Relaxed surfaces of Al3MgGeN5 (Pmn21)

Miller indices refer to the conventional cell with roughly a = 6.3 Å, b = 27.2 Å, c = 5.1 Å. A slab's termination, or an adsorbate's site, needn't be the most stable one. Unless it was free, the lattice is the bulk crystal's, which may come from another functional.

A (010) slab (24 Al, 8 Ge, 8 Mg and 40 N atoms), relaxed in r2SCAN with the first 48 atoms held:
80
Lattice="5.0572 0 0 0 6.3487 0 0 0 39.7577" pbc="T T F"
N 2.991 3.174 12.621
Ge 5.052 0 12.727
Mg 0.043 3.174 12.665
N 3.189 0 12.839
N 0.649 1.472 13.637
Al 2.531 1.594 13.595
Al 2.531 4.755 13.595
N 0.649 4.877 13.637
Al 0.003 1.581 15.401
N 3.178 1.702 15.359
N 3.178 4.646 15.359
Al 0.003 4.768 15.401
N 0.661 3.174 16.157
Mg 2.572 0 16.331
Ge 2.523 3.174 16.269
N 0.463 0 16.375
Mg 0.043 3.174 18.131
N 2.992 3.174 18.084
Ge 5.052 0 18.191
N 3.19 0 18.307
N 0.65 1.472 19.101
Al 2.532 1.596 19.061
Al 2.532 4.752 19.061
N 0.65 4.877 19.101
N 3.179 1.707 20.825
N 3.179 4.641 20.825
Al 0.003 1.58 20.864
Al 0.003 4.769 20.864
N 0.663 3.174 21.616
Ge 2.524 3.174 21.745
N 0.461 0 21.837
Mg 2.565 0 21.778
Mg 0.038 3.174 23.577
N 2.989 3.174 23.574
N 3.177 0 23.735
Ge 5.04 0 23.651
Al 2.524 1.575 24.525
Al 2.524 4.774 24.525
N 0.635 1.486 24.552
N 0.635 4.862 24.552
Al 0.001 1.571 26.324
N 3.141 1.596 26.318
Al 0.001 4.777 26.324
N 3.141 4.753 26.318
N 0.61 0 27.211
Al 2.529 0 27.192
N 0.612 3.174 27.168
Al 2.533 3.174 27.181
N 3.013 3.174 7.171
Mg 5.011 3.174 7.189
N 3.2 0 7.42
Ge 4.937 0 7.612
Al 2.565 1.666 8.051
Al 2.565 4.682 8.051
N 0.668 1.506 8.168
N 0.668 4.843 8.168
N 3.174 1.692 9.898
N 3.174 4.657 9.898
Al 5.045 1.603 9.974
Al 5.045 4.746 9.974
N 0.67 3.174 10.702
Ge 2.54 3.174 10.794
N 0.462 0 10.901
Mg 2.569 0 10.853
Al 0.02 0 29.008
N 3.15 0 28.998
Al 0.008 3.174 28.988
N 3.137 3.174 28.973
N 0.614 1.591 29.848
Al 2.516 1.582 29.813
N 0.614 4.758 29.848
Al 2.516 4.767 29.813
N 3.185 1.662 31.629
N 3.185 4.686 31.629
Al 0.031 1.535 31.717
Al 0.031 4.814 31.717
Ge 2.395 3.174 32.177
N 0.663 3.174 32.422
N 0.492 0 32.536
Mg 2.48 0 32.599

A (010) slab (24 Al, 8 Ge, 8 Mg and 40 N atoms), relaxed in r2SCAN:
80
Lattice="5.0572 0 0 0 6.3487 0 0 0 39.7449" pbc="T T F"
N 3.175 3.174 7.199
N 3.181 0 7.328
Al 4.942 0 7.451
Al 4.927 3.174 7.462
N 0.644 1.58 8.04
Al 2.568 1.611 7.967
Al 2.568 4.738 7.967
N 0.644 4.769 8.04
N 3.167 1.691 9.826
N 3.167 4.658 9.826
Al 5.043 1.596 9.887
Al 5.043 4.753 9.887
N 0.655 3.174 10.63
Ge 2.529 3.174 10.713
N 0.469 0 10.801
Mg 2.573 0 10.77
N 2.988 3.174 12.54
Ge 5.049 0 12.635
Mg 0.036 3.174 12.596
N 3.191 0 12.751
N 0.65 1.467 13.545
Al 2.533 1.595 13.504
Al 2.533 4.754 13.504
N 0.65 4.881 13.545
Al 0.003 1.578 15.311
N 3.179 1.701 15.27
N 3.179 4.647 15.27
Al 0.003 4.77 15.311
N 0.662 3.174 16.063
Mg 2.572 0 16.24
Ge 2.525 3.174 16.179
N 0.464 0 16.286
Mg 0.044 3.174 18.04
N 2.992 3.174 17.995
Ge 5.052 0 18.101
N 3.19 0 18.214
N 0.65 1.472 19.012
Al 2.532 1.594 18.969
Al 2.532 4.755 18.969
N 0.65 4.877 19.012
N 3.179 1.702 20.733
N 3.179 4.646 20.733
Al 0.003 1.581 20.776
Al 0.003 4.768 20.776
N 0.662 3.174 21.531
Ge 2.524 3.174 21.643
Mg 2.573 0 21.705
N 0.463 0 21.75
Mg 0.044 3.174 23.505
N 2.993 3.174 23.459
Ge 5.053 0 23.566
N 3.19 0 23.681
Al 2.531 1.596 24.434
Al 2.531 4.753 24.434
N 0.65 1.473 24.475
N 0.65 4.876 24.475
Al 0.004 1.58 26.241
N 3.179 1.707 26.199
N 3.179 4.642 26.199
Al 0.004 4.769 26.241
N 0.663 3.174 26.994
Mg 2.565 0 27.149
Ge 2.52 3.174 27.11
N 0.459 0 27.205
N 2.998 3.174 28.944
Ge 0.001 0 29.032
Mg 0.045 3.174 28.975
N 3.183 0 29.115
N 0.638 1.483 29.919
Al 2.515 1.579 29.857
Al 2.515 4.77 29.857
N 0.638 4.865 29.919
N 3.172 1.594 31.705
N 3.172 4.754 31.705
Al 0.039 1.563 31.777
Al 0.039 4.786 31.777
Al 2.398 0 32.283
Al 2.414 3.174 32.294
N 0.652 3.174 32.417
N 0.647 0 32.546

A (130) slab (48 Al, 16 Ge, 16 Mg and 80 N atoms), relaxed in r2SCAN with the first 61 atoms held:
160
Lattice="5.0572 0 0 0 33.1848 0 0 0 25.2243" pbc="T T F"
Ge 2.511 16.604 10.726
N 0.648 16.673 10.678
Mg 0.038 27.572 10.792
N 2.989 27.575 10.79
N 0.65 13.311 10.95
Al 2.531 13.415 11.032
Al 0.001 24.402 11.056
N 3.141 24.422 11.073
N 0.464 10.224 11.322
Mg 2.572 10.263 11.295
Al 0.004 21.318 11.299
N 3.141 21.307 11.307
N 3.164 18.195 11.426
Al 5.052 18.224 11.514
Al 2.531 7.112 11.556
N 0.661 4.107 11.732
N 0.649 7.148 11.68
Ge 2.523 4.015 11.797
Mg 0.036 15.071 11.801
N 2.989 15.119 11.767
N 0.65 0.72 12.028
Al 2.532 0.824 12.106
Al 0.003 11.93 12.053
N 3.179 12.034 12.132
N 3.189 8.646 12.427
Ge 5.052 8.738 12.363
N 0.461 30.819 12.393
Mg 2.565 30.867 12.359
N 3.178 5.606 12.48
Al 0.003 5.641 12.603
Al 2.524 27.714 12.646
N 0.635 27.743 12.734
N 2.992 2.529 12.838
Mg 0.043 2.491 12.865
N 0.612 24.631 12.853
Al 2.533 24.62 12.861
N 0.613 21.516 13.087
Al 2.53 21.536 13.104
Al 0.003 32.523 13.128
N 3.179 32.628 13.21
N 0.461 18.363 13.37
Mg 2.566 18.366 13.368
Ge 5.04 29.334 13.434
N 3.177 29.265 13.482
Al 2.531 15.229 13.62
N 0.65 15.27 13.746
Al 0.001 26.243 13.681
N 3.141 26.233 13.658
N 0.661 12.228 13.793
Ge 2.524 12.133 13.86
Al 0.001 23.148 13.893
N 3.138 23.163 13.882
N 0.649 8.838 14.091
Al 5.052 20.06 14.133
Al 2.531 8.942 14.167
N 3.164 20.133 14.191
Mg 2.572 5.787 14.432
Ge 5.052 16.866 14.419
N 0.463 5.751 14.457
N 3.179 13.723 14.543
N 3.192 16.76 14.494
N 0.504 27.197 7.209
Mg 2.502 27.284 7.163
N 0.636 24.108 7.503
N 0.631 21.038 7.793
Al 2.4 24.118 7.767
N 0.645 17.922 7.976
Al 2.382 21.048 7.986
N 3.192 28.94 7.987
Al 4.947 28.651 8.079
N 0.503 14.746 8.228
Mg 2.515 14.757 8.191
Al 2.395 17.97 8.217
Ge 0.016 25.718 8.155
N 3.191 25.663 8.247
Al 0.011 22.625 8.444
N 0.658 11.642 8.532
N 3.156 22.628 8.5
Al 0.024 19.528 8.647
N 0.647 8.578 8.675
Al 2.425 11.615 8.684
N 3.164 19.565 8.706
N 0.68 5.156 8.845
Ge 2.349 8.487 8.923
Al 0.031 16.425 8.867
N 3.187 16.499 8.963
Al 2.383 5.296 9.184
Ge 0.046 13.276 9.16
N 0.515 2.105 9.306
Mg 2.523 2.153 9.263
N 3.204 10.06 9.257
N 3.215 13.135 9.259
Al 0.025 10.138 9.399
Mg 0.034 6.865 9.591
N 0.664 32.209 9.618
N 3.036 6.999 9.687
Ge 2.53 29.071 9.663
N 0.669 29.19 9.657
Al 2.438 32.179 9.783
Al 0.056 3.791 9.89
N 3.217 3.915 10.044
N 0.631 25.793 9.957
Al 2.519 25.915 10.04
Ge 0.041 0.649 10.236
N 3.212 0.542 10.334
N 0.606 22.789 10.296
Al 2.509 22.804 10.349
N 3.186 30.651 10.403
N 0.61 19.711 10.538
Al 0.005 30.73 10.501
Al 2.507 19.705 10.55
Al 5.045 13.772 14.608
Al 2.537 2.606 14.731
N 0.659 2.688 14.837
Mg 0.035 10.61 14.868
N 2.975 10.641 14.911
N 0.686 32.794 14.906
Ge 2.571 32.673 15.002
Al 5.055 7.424 15.181
N 0.662 29.44 15.199
N 3.175 7.579 15.278
Al 2.563 29.525 15.295
Al 4.966 1.156 15.446
N 0.645 26.381 15.503
Al 2.565 26.421 15.54
N 3.193 1.121 15.621
N 3.198 4.157 15.577
Ge 0.004 4.264 15.577
N 0.638 23.319 15.711
Al 2.555 23.321 15.739
N 0.672 20.284 15.906
N 3.034 31.197 15.932
Ge 2.56 20.204 15.995
Al 4.929 27.99 15.971
Mg 5.045 31.193 15.968
N 0.686 16.951 16.169
Al 4.919 24.903 16.232
N 3.179 28.029 16.202
Al 2.579 17.071 16.335
Al 4.938 21.816 16.43
N 3.168 24.907 16.401
N 0.498 13.874 16.496
Mg 2.548 14.008 16.626
N 3.172 21.826 16.651
Al 2.538 10.752 16.82
N 0.66 10.822 16.933
N 3.036 18.752 16.925
N 0.676 7.746 16.967
Al 4.904 15.562 17.016
Mg 5.04 18.687 16.984
Ge 2.558 7.648 17.065
Al 2.423 4.708 17.151
N 0.667 4.431 17.251
Ge 4.863 12.392 17.262
N 3.207 15.712 17.377
Al 4.941 9.273 17.513
N 3.166 12.306 17.543
N 3.176 9.259 17.703
N 3.04 6.173 18.013
Mg 5.04 6.095 18.053

A (120) slab (48 Al, 16 Ge, 16 Mg and 80 N atoms), relaxed in r2SCAN with the first 60 atoms held:
160
Lattice="5.0572 0 0 0 29.9949 0 0 0 26.3058" pbc="T T F"
Mg 0.043 0.74 11.089
N 2.992 0.782 11.069
N 0.65 11.728 11.077
N 3.178 3.875 11.249
Al 2.531 11.817 11.176
Al 0.003 3.888 11.377
Ge 2.511 15.011 11.428
N 0.648 15.087 11.393
N 3.189 6.878 11.724
Ge 5.052 6.98 11.677
N 0.613 18.103 11.745
Al 2.53 18.098 11.72
Al 0.003 10.177 11.925
N 3.179 10.266 12.021
Al 2.529 21.182 12.048
N 0.61 21.165 12.056
Mg 0.036 13.314 12.221
N 2.989 13.367 12.196
N 0.635 24.203 12.277
Al 2.524 24.265 12.346
N 3.164 16.456 12.393
Al 5.052 16.47 12.485
Ge 2.524 27.461 12.618
N 0.663 27.578 12.564
N 3.141 19.541 12.815
Al 0.004 19.553 12.809
Al 2.532 0.566 12.912
N 0.65 0.582 13.042
Al 0.001 22.634 13.104
N 3.141 22.65 13.124
N 0.463 3.675 13.221
Mg 2.572 3.715 13.202
N 0.649 6.778 13.396
Mg 0.038 25.801 13.394
N 2.989 25.804 13.392
Al 2.531 6.868 13.488
N 3.179 28.915 13.558
Ge 2.524 10.064 13.739
N 0.661 10.169 13.69
Al 0.003 28.934 13.69
N 3.19 1.925 14.039
Ge 5.052 2.03 13.99
Al 2.531 13.155 14.039
Al 0.003 5.226 14.241
N 0.65 13.173 14.171
N 3.178 5.316 14.333
N 0.461 16.285 14.337
Mg 2.566 16.288 14.335
Mg 0.043 8.379 14.527
N 2.991 8.419 14.508
N 0.613 19.439 14.605
Al 2.53 19.455 14.625
N 3.179 11.512 14.688
Al 0.003 11.528 14.817
N 0.612 22.547 14.914
Al 2.533 22.536 14.92
Ge 5.052 14.628 15.111
N 3.192 14.511 15.165
Al 2.524 25.619 15.244
N 0.635 25.633 15.336
N 0.688 27.863 7.278
Al 2.468 27.741 7.445
N 0.514 0.972 7.523
Mg 2.523 1.014 7.474
N 0.669 4.054 7.605
N 3.202 26.165 7.782
Al 2.371 4.137 7.97
N 0.638 7.458 8.02
Al 4.926 26.443 8.049
Ge 0.038 29.368 8.171
Ge 2.335 7.315 8.278
N 3.207 29.239 8.251
Al 0.045 2.53 8.389
N 0.65 10.498 8.407
N 3.205 2.617 8.562
Mg 0.016 5.616 8.62
Al 2.416 10.435 8.57
N 0.503 13.606 8.646
Mg 2.515 13.617 8.609
N 3.02 5.718 8.772
N 3.191 8.808 8.876
N 0.652 16.773 8.929
Al 0.012 8.867 9.001
Al 2.402 16.772 9.161
Ge 0.043 11.995 9.308
N 0.642 19.883 9.272
N 3.212 11.842 9.384
Al 2.394 19.856 9.434
Al 0.035 15.147 9.563
N 0.642 22.969 9.555
N 3.19 15.205 9.67
Al 2.418 22.938 9.745
Mg 2.561 26.047 9.693
N 0.469 26.031 9.79
Al 0.038 18.243 9.859
N 3.175 18.274 9.899
N 0.648 29.112 9.956
Al 2.526 29.225 10.045
Al 0.026 21.326 10.199
N 3.166 21.332 10.214
Ge 2.506 2.409 10.299
N 0.657 2.531 10.27
Ge 0.001 24.396 10.519
N 3.196 24.321 10.596
N 0.638 5.545 10.714
Al 2.511 5.496 10.654
Al 0 27.6 10.808
N 0.447 8.635 10.903
Mg 2.563 8.652 10.942
N 3.172 27.653 10.893
Al 5.039 17.799 15.358
N 3.162 17.905 15.435
N 0.464 28.742 15.532
Mg 2.574 28.793 15.492
N 3.134 20.917 15.645
Al 5.035 20.907 15.599
N 0.661 1.841 15.716
Al 2.543 1.977 15.832
N 3.138 23.988 15.947
Al 5.034 23.997 15.94
N 0.688 5.199 16.039
Ge 2.577 5.068 16.106
N 3.167 27.019 16.321
Ge 5.025 27.111 16.282
Al 2.555 8.183 16.415
Al 0.021 0.309 16.581
N 0.677 8.231 16.57
N 3.205 0.42 16.681
N 0.508 11.316 16.676
Mg 0.007 3.396 16.839
N 3.046 3.471 16.776
Mg 2.562 11.429 16.794
Al 4.957 6.597 16.865
N 0.687 14.411 16.852
N 3.19 6.56 17.01
Al 2.58 14.5 17.03
N 0.665 17.734 17.145
Ge 4.877 9.717 17.172
Ge 2.552 17.646 17.225
N 3.176 9.592 17.403
N 0.626 20.764 17.444
Al 4.91 12.9 17.46
Al 2.539 20.752 17.5
N 3.21 12.984 17.827
N 0.629 23.818 17.778
Al 2.547 23.834 17.84
Mg 5.038 15.984 17.947
N 3.035 16.059 17.892
Al 4.927 19.164 17.902
N 3.163 19.131 18.147
N 0.639 26.901 18.053
Al 4.907 22.229 18.23
Al 2.54 26.909 18.153
Ge 2.397 29.855 18.211
N 0.68 0.232 18.306
N 3.157 22.204 18.418
Al 4.917 25.315 18.524
N 3.167 25.299 18.773
N 3.026 28.457 19.102
Mg 5.028 28.541 19.127

A (100) slab (48 Al, 16 Ge, 16 Mg and 80 N atoms), relaxed in r2SCAN with the first 60 atoms held:
160
Lattice="5.0572 0 0 0 27.1748 0 0 0 27.2577" pbc="T T F"
N 3.189 1.659 12.042
Ge 5.052 1.771 12.042
N 0.464 3.586 12.042
Mg 2.572 3.633 12.042
N 3.192 7.117 12.042
Ge 5.052 7.247 12.042
N 0.461 9.075 12.042
Mg 2.566 9.079 12.042
Al 0.004 12.683 12.042
N 3.141 12.67 12.042
N 0.61 14.462 12.042
Al 2.529 14.481 12.042
N 3.177 17.938 12.042
Ge 5.04 18.022 12.042
N 0.461 19.837 12.042
Mg 2.565 19.895 12.042
N 3.19 23.366 12.042
Ge 5.052 23.482 12.042
N 0.463 25.298 12.042
Mg 2.572 25.342 12.042
N 0.649 0.861 13.514
N 0.65 6.327 13.509
N 0.635 17.121 13.528
N 0.65 22.572 13.513
Al 2.531 0.903 13.635
Al 0.003 4.562 13.62
Al 2.531 6.366 13.636
Al 5.052 10.027 13.641
N 0.613 11.82 13.62
Al 2.53 11.826 13.645
Al 0.001 15.349 13.613
N 3.141 15.355 13.638
Al 2.524 17.148 13.617
Al 0.003 20.809 13.622
Al 2.532 22.612 13.638
Al 0.003 26.272 13.622
N 3.179 4.602 13.744
N 3.164 10.054 13.73
N 3.179 20.848 13.749
N 3.178 26.314 13.744
Mg 0.043 1.833 15.216
N 2.991 1.877 15.216
Ge 2.524 3.692 15.216
N 0.661 3.809 15.216
Mg 0.036 7.28 15.216
N 2.989 7.338 15.216
N 0.648 9.236 15.216
Ge 2.511 9.152 15.216
Al 0.001 12.694 15.216
N 3.138 12.712 15.216
N 0.612 14.505 15.216
Al 2.533 14.492 15.216
Mg 0.038 18.096 15.216
N 2.989 18.099 15.216
Ge 2.524 19.928 15.216
N 0.663 20.057 15.216
Mg 0.043 23.542 15.216
N 2.992 23.589 15.216
Ge 2.523 25.404 15.216
N 0.661 25.516 15.216
N 0.681 0.896 7.112
N 0.665 6.331 7.084
N 3.21 4.584 7.365
Al 4.999 4.757 7.449
Al 2.388 6.206 7.439
N 3.17 10.039 7.357
N 0.633 11.841 7.357
N 3.223 26.315 7.369
Al 2.405 0.757 7.466
Al 4.951 10.23 7.543
Al 5.004 26.505 7.479
Al 2.39 11.669 7.552
Mg 0.046 1.856 8.774
Ge 2.534 3.666 8.821
Mg 0.03 7.275 8.759
N 2.99 7.317 8.845
Ge 2.506 9.101 8.826
Al 0.015 12.794 8.842
Mg 5.048 18.12 8.849
Ge 2.571 25.335 8.813
N 0.683 25.475 8.834
N 3.005 1.877 8.858
N 0.672 3.812 8.865
N 0.646 9.219 8.871
N 3.148 12.739 8.865
N 3.035 18.072 8.913
N 0.682 20.002 8.892
Mg 0.01 23.534 8.872
N 3.049 23.602 8.905
N 0.635 14.509 8.976
Al 2.396 14.395 9.139
Ge 2.403 19.731 9.119
N 3.176 4.595 10.319
N 3.158 10.036 10.323
N 3.206 20.869 10.283
N 3.178 26.325 10.32
Al 0.025 20.817 10.423
Al 2.543 22.657 10.388
N 0.643 0.876 10.549
Al 2.531 0.891 10.455
Al 0.004 4.557 10.473
Al 2.525 6.347 10.457
Al 5.052 10.017 10.466
N 0.604 11.807 10.473
Al 2.513 11.792 10.483
Al 0.012 15.373 10.472
N 3.162 15.365 10.477
N 0.636 17.13 10.544
Al 2.523 17.158 10.454
Al 0.002 26.263 10.453
N 0.639 6.346 10.554
N 0.66 22.569 10.559
N 3.18 4.606 16.712
N 3.165 10.045 16.711
N 3.17 20.834 16.706
N 3.188 26.313 16.696
Al 2.552 0.893 16.829
Al 2.553 6.364 16.841
Al 5.051 10.025 16.801
N 0.633 11.809 16.781
Al 2.54 11.806 16.784
N 3.133 15.361 16.786
Al 5.041 15.383 16.775
Al 2.524 17.156 16.79
Al 5.057 20.83 16.799
Al 2.53 22.629 16.801
Al 0.006 4.554 16.855
N 0.631 17.132 16.935
N 0.648 22.563 16.942
Al 0.013 26.229 16.861
N 0.677 0.83 16.96
N 0.676 6.318 16.981
Ge 4.933 1.949 18.142
Ge 4.928 7.461 18.143
Al 4.923 12.781 18.119
N 0.506 9.113 18.348
N 3.162 12.659 18.284
N 3.208 1.694 18.363
N 0.517 3.591 18.361
Mg 2.529 3.588 18.411
N 3.208 7.185 18.37
Mg 2.519 9.073 18.412
N 0.62 14.432 18.393
Al 2.543 14.38 18.417
N 3.178 17.945 18.385
Ge 5.037 18.072 18.431
N 0.467 19.847 18.406
N 3.209 23.417 18.422
Ge 0.04 23.562 18.444
N 0.519 25.291 18.353
Mg 2.537 25.365 18.385
Mg 2.56 19.892 18.488
Al 4.919 15.504 19.706
Al 2.423 16.942 19.715
Al 4.924 20.975 19.798
Al 2.47 22.401 19.786
N 3.162 15.328 19.903
N 0.643 17.13 19.901
N 0.69 22.585 19.894
N 3.202 20.833 20.155
